Relaxed crystal structures

GaB26As27 (F-43m), relaxed in r2SCAN:
{"group": "F-43m", "cell": {"a": 14.457}, "sites": [["Ga", "4a", 0, 0, 0], ["B", "48h", 0.1684, 0.1684, 0.0005], ["B", "24f", 0.3335, 0, 0], ["B", "16e", 0.3334, 0.3334, 0.3334], ["B", "16e", 0.6666, 0.6666, 0.6666], ["As", "16e", 0.0912, 0.0912, 0.0912], ["As", "24g", 0.0828, 0.25, 0.25], ["As", "48h", 0.0832, 0.0832, 0.75], ["As", "16e", 0.4167, 0.4167, 0.4167], ["As", "4d", 0.75, 0.75, 0.75]]}

GaB26As27 (I-4m2), relaxed in r2SCAN:
{"group": "I-4m2", "cell": {"a": 3.401, "c": 130.463}, "sites": [["Ga", "2a", 0, 0, 0], ["B", "4e", 0, 0, 0.5214], ["B", "4e", 0, 0, 0.0397], ["B", "4e", 0, 0, 0.558], ["B", "4e", 0, 0, 0.0763], ["B", "4e", 0, 0, 0.5946], ["B", "4e", 0, 0, 0.1128], ["B", "4e", 0, 0, 0.6311], ["B", "4e", 0, 0, 0.1494], ["B", "4e", 0, 0, 0.6677], ["B", "4e", 0, 0, 0.186], ["B", "4e", 0, 0, 0.7043], ["B", "4e", 0, 0, 0.2226], ["B", "4e", 0, 0, 0.7409], ["As", "4f", 0, 0.5, 0.0124], ["As", "4f", 0, 0.5, 0.5305], ["As", "4f", 0, 0.5, 0.0488], ["As", "4f", 0, 0.5, 0.5671], ["As", "4f", 0, 0.5, 0.0854], ["As", "4f", 0, 0.5, 0.6037], ["As", "4f", 0, 0.5, 0.122], ["As", "4f", 0, 0.5, 0.6403], ["As", "4f", 0, 0.5, 0.1586], ["As", "4f", 0, 0.5, 0.6769], ["As", "4f", 0, 0.5, 0.1951], ["As", "4f", 0, 0.5, 0.7134], ["As", "4f", 0, 0.5, 0.2317], ["As", "2d", 0, 0.5, 0.75]]}

Ga27AsN26 (I-4m2), relaxed in r2SCAN:
{"group": "I-4m2", "cell": {"a": 3.211, "c": 122.617}, "sites": [["As", "2a", 0, 0, 0], ["N", "4e", 0, 0, 0.5229], ["N", "4e", 0, 0, 0.0411], ["N", "4e", 0, 0, 0.5593], ["N", "4e", 0, 0, 0.0775], ["N", "4e", 0, 0, 0.5957], ["N", "4e", 0, 0, 0.1138], ["N", "4e", 0, 0, 0.632], ["N", "4e", 0, 0, 0.1501], ["N", "4e", 0, 0, 0.6683], ["N", "4e", 0, 0, 0.1865], ["N", "4e", 0, 0, 0.7046], ["N", "4e", 0, 0, 0.2228], ["N", "4e", 0, 0, 0.7409], ["Ga", "4f", 0, 0.5, 0.0139], ["Ga", "4f", 0, 0.5, 0.5321], ["Ga", "4f", 0, 0.5, 0.0503], ["Ga", "4f", 0, 0.5, 0.5685], ["Ga", "4f", 0, 0.5, 0.0866], ["Ga", "4f", 0, 0.5, 0.6048], ["Ga", "4f", 0, 0.5, 0.1229], ["Ga", "4f", 0, 0.5, 0.6411], ["Ga", "4f", 0, 0.5, 0.1592], ["Ga", "4f", 0, 0.5, 0.6774], ["Ga", "4f", 0, 0.5, 0.1955], ["Ga", "4f", 0, 0.5, 0.7137], ["Ga", "4f", 0, 0.5, 0.2318], ["Ga", "2d", 0, 0.5, 0.75]]}

GaB26As27 (C2), relaxed in r2SCAN:
{"group": "C2", "cell": {"a": 10.765, "b": 4.816, "c": 29.124, "beta": 92.13}, "sites": [["Ga", "2a", 0, -0.0035, 0], ["B", "4c", 0.2051, 0.4935, 0.0396], ["B", "4c", 0.4045, -0.0026, 0.0789], ["B", "4c", 0.6119, 0.5001, 0.1153], ["B", "4c", 0.8126, -0.0005, 0.1516], ["B", "4c", 0.0172, 0.5001, 0.1878], ["B", "4c", 0.2214, -0.0001, 0.2254], ["B", "4c", 0.425, 0.5, 0.2614], ["B", "4c", 0.6287, -0.0001, 0.2983], ["B", "4c", 0.8328, 0.5001, 0.335], ["B", "4c", 0.0365, 0, 0.3716], ["B", "4c", 0.2404, 0.5, 0.4083], ["B", "4c", 0.4442, 0, 0.445], ["B", "4c", 0.6481, 0.5, 0.4817], ["As", "4c", 0.8385, 0.7125, 0.0215], ["As", "4c", 0.0577, 0.2695, 0.0631], ["As", "4c", 0.2592, 0.7463, 0.0958], ["As", "4c", 0.4607, 0.2548, 0.1329], ["As", "4c", 0.6663, 0.7482, 0.1705], ["As", "4c", 0.8689, 0.2515, 0.2064], ["As", "4c", 0.073, 0.75, 0.2431], ["As", "4c", 0.2771, 0.2506, 0.2801], ["As", "4c", 0.4807, 0.7503, 0.3166], ["As", "4c", 0.6846, 0.2506, 0.3533], ["As", "4c", 0.8885, 0.7504, 0.39], ["As", "4c", 0.0923, 0.2505, 0.4266], ["As", "4c", 0.2961, 0.7504, 0.4633], ["As", "2b", 0, 0.7504, 0.5]]}

Re6GaAs13 (R3m), relaxed in r2SCAN:
{"group": "R3m", "cell": {"a": 12.395, "c": 7.581}, "sites": [["Re", "9b", 0.1167, -0.1167, 0.2264], ["Re", "9b", -0.1125, 0.1125, 0.7799], ["Ga", "3a", 0, 0, 0.3376], ["As", "3a", 0, 0, 0.6676], ["As", "9b", -0.1059, 0.1059, 0.116], ["As", "9b", 0.1128, -0.1128, 0.8899], ["As", "18c", 0.0018, 0.2492, 0.5023]]}

Ga36AsN35 (Pm), relaxed in r2SCAN:
{"group": "Pm", "cell": {"a": 16.663, "b": 3.201, "c": 15.681, "beta": 90.02}, "sites": [["As", "1a", 0.9988, 0, 0.9964], ["N", "1a", -0.001, 0, 0.3351], ["N", "1a", -0.0011, 0, 0.6619], ["N", "1b", 0.1784, 0.5, -0.0003], ["N", "1b", 0.1686, 0.5, 0.3368], ["N", "1b", 0.1695, 0.5, 0.6627], ["N", "1a", 0.3387, 0, -0.0007], ["N", "1a", 0.3347, 0, 0.3337], ["N", "1a", 0.3343, 0, 0.6667], ["N", "1b", 0.5002, 0.5, -0.0006], ["N", "1b", 0.5001, 0.5, 0.3338], ["N", "1b", 0.5001, 0.5, 0.6666], ["N", "1a", 0.6618, 0, -0.0006], ["N", "1a", 0.6656, 0, 0.3338], ["N", "1a", 0.6659, 0, 0.6666], ["N", "1b", 0.8223, 0.5, 0.0002], ["N", "1b", 0.8314, 0.5, 0.336], ["N", "1b", 0.8313, 0.5, 0.6634], ["N", "1b", 0.0595, 0.5, 0.1776], ["N", "1b", 0.0565, 0.5, 0.4989], ["N", "1b", 0.0599, 0.5, 0.8196], ["N", "1a", 0.2243, 0, 0.1679], ["N", "1a", 0.224, 0, 0.4998], ["N", "1a", 0.2232, 0, 0.8323], ["N", "1b", 0.3896, 0.5, 0.1668], ["N", "1b", 0.3894, 0.5, 0.5003], ["N", "1b", 0.3893, 0.5, 0.8328], ["N", "1a", 0.5543, 0, 0.1669], ["N", "1a", 0.5551, 0, 0.5003], ["N", "1a", 0.5549, 0, 0.8328], ["N", "1b", 0.7196, 0.5, 0.1674], ["N", "1b", 0.7207, 0.5, 0.5001], ["N", "1b", 0.7212, 0.5, 0.8327], ["N", "1a", 0.885, 0, 0.1725], ["N", "1a", 0.8879, 0, 0.4992], ["N", "1a", 0.8862, 0, 0.827], ["Ga", "1a", 0.0016, 0, 0.8504], ["Ga", "1a", -0.001, 0, 0.2103], ["Ga", "1a", -0.0006, 0, 0.5374], ["Ga", "1b", 0.1673, 0.5, 0.8727], ["Ga", "1b", 0.1713, 0.5, 0.2135], ["Ga", "1b", 0.1684, 0.5, 0.5386], ["Ga", "1a", 0.3343, 0, 0.8738], ["Ga", "1a", 0.3354, 0, 0.2087], ["Ga", "1a", 0.3344, 0, 0.5417], ["Ga", "1b", 0.5, 0.5, 0.8741], ["Ga", "1b", 0.4999, 0.5, 0.2086], ["Ga", "1b", 0.5001, 0.5, 0.5415], ["Ga", "1a", 0.6657, 0, 0.8739], ["Ga", "1a", 0.6646, 0, 0.2088], ["Ga", "1a", 0.6658, 0, 0.5416], ["Ga", "1b", 0.8325, 0.5, 0.8734], ["Ga", "1b", 0.8296, 0.5, 0.2122], ["Ga", "1b", 0.8319, 0.5, 0.5391], ["Ga", "1b", 0.0764, 0.5, 0.0565], ["Ga", "1b", 0.056, 0.5, 0.374], ["Ga", "1b", 0.0579, 0.5, 0.697], ["Ga", "1a", 0.2306, 0, 0.0417], ["Ga", "1a", 0.2245, 0, 0.3761], ["Ga", "1a", 0.2233, 0, 0.7066], ["Ga", "1b", 0.3913, 0.5, 0.0412], ["Ga", "1b", 0.3897, 0.5, 0.3753], ["Ga", "1b", 0.3894, 0.5, 0.7078], ["Ga", "1a", 0.553, 0, 0.0413], ["Ga", "1a", 0.5551, 0, 0.3752], ["Ga", "1a", 0.5552, 0, 0.7077], ["Ga", "1b", 0.7139, 0.5, 0.0415], ["Ga", "1b", 0.7203, 0.5, 0.3755], ["Ga", "1b", 0.7212, 0.5, 0.7074], ["Ga", "1a", 0.8708, 0, 0.0487], ["Ga", "1a", 0.8877, 0, 0.3749], ["Ga", "1a", 0.8864, 0, 0.7023]]}

Ga36AsN35 (P3m1), relaxed in r2SCAN:
{"group": "P3m1", "cell": {"a": 9.616, "c": 10.444}, "sites": [["As", "1a", 0, 0, -0.0046], ["N", "1a", 0, 0, 0.4973], ["N", "1b", "1/3", "2/3", 0.0003], ["N", "1b", "1/3", "2/3", 0.5002], ["N", "1c", "2/3", "1/3", 0.0005], ["N", "1c", "2/3", "1/3", 0.5002], ["N", "6e", 0.339, -0.0002, -0.0007], ["N", "6e", 0.3366, 0.0018, 0.4998], ["N", "3d", 0.1143, -0.1143, 0.2572], ["N", "3d", 0.1142, -0.1142, 0.7398], ["N", "3d", 0.4442, -0.4442, 0.2498], ["N", "3d", 0.4443, -0.4443, 0.75], ["N", "3d", 0.7777, -0.7777, 0.2494], ["N", "3d", 0.7779, -0.7779, 0.7511], ["Ga", "1a", 0, 0, 0.7782], ["Ga", "1a", 0, 0, 0.3075], ["Ga", "1b", "1/3", "2/3", 0.8117], ["Ga", "1b", "1/3", "2/3", 0.3122], ["Ga", "1c", "2/3", "1/3", 0.8129], ["Ga", "1c", "2/3", "1/3", 0.3114], ["Ga", "6e", 0.3322, -0.0011, 0.8106], ["Ga", "6e", 0.337, 0.0016, 0.3136], ["Ga", "3d", 0.1261, -0.1261, 0.0717], ["Ga", "3d", 0.1131, -0.1131, 0.554], ["Ga", "3d", 0.4443, -0.4443, 0.0615], ["Ga", "3d", 0.4443, -0.4443, 0.5627], ["Ga", "3d", 0.7779, -0.7779, 0.061], ["Ga", "3d", 0.7774, -0.7774, 0.5629]]}

GaAs (Pa-3), relaxed in r2SCAN:
{"group": "Pa-3", "cell": {"a": 6.961}, "sites": [["Ga", "8c", 0.1573, 0.1573, 0.1573], ["As", "8c", 0.3574, 0.3574, 0.3574]]}
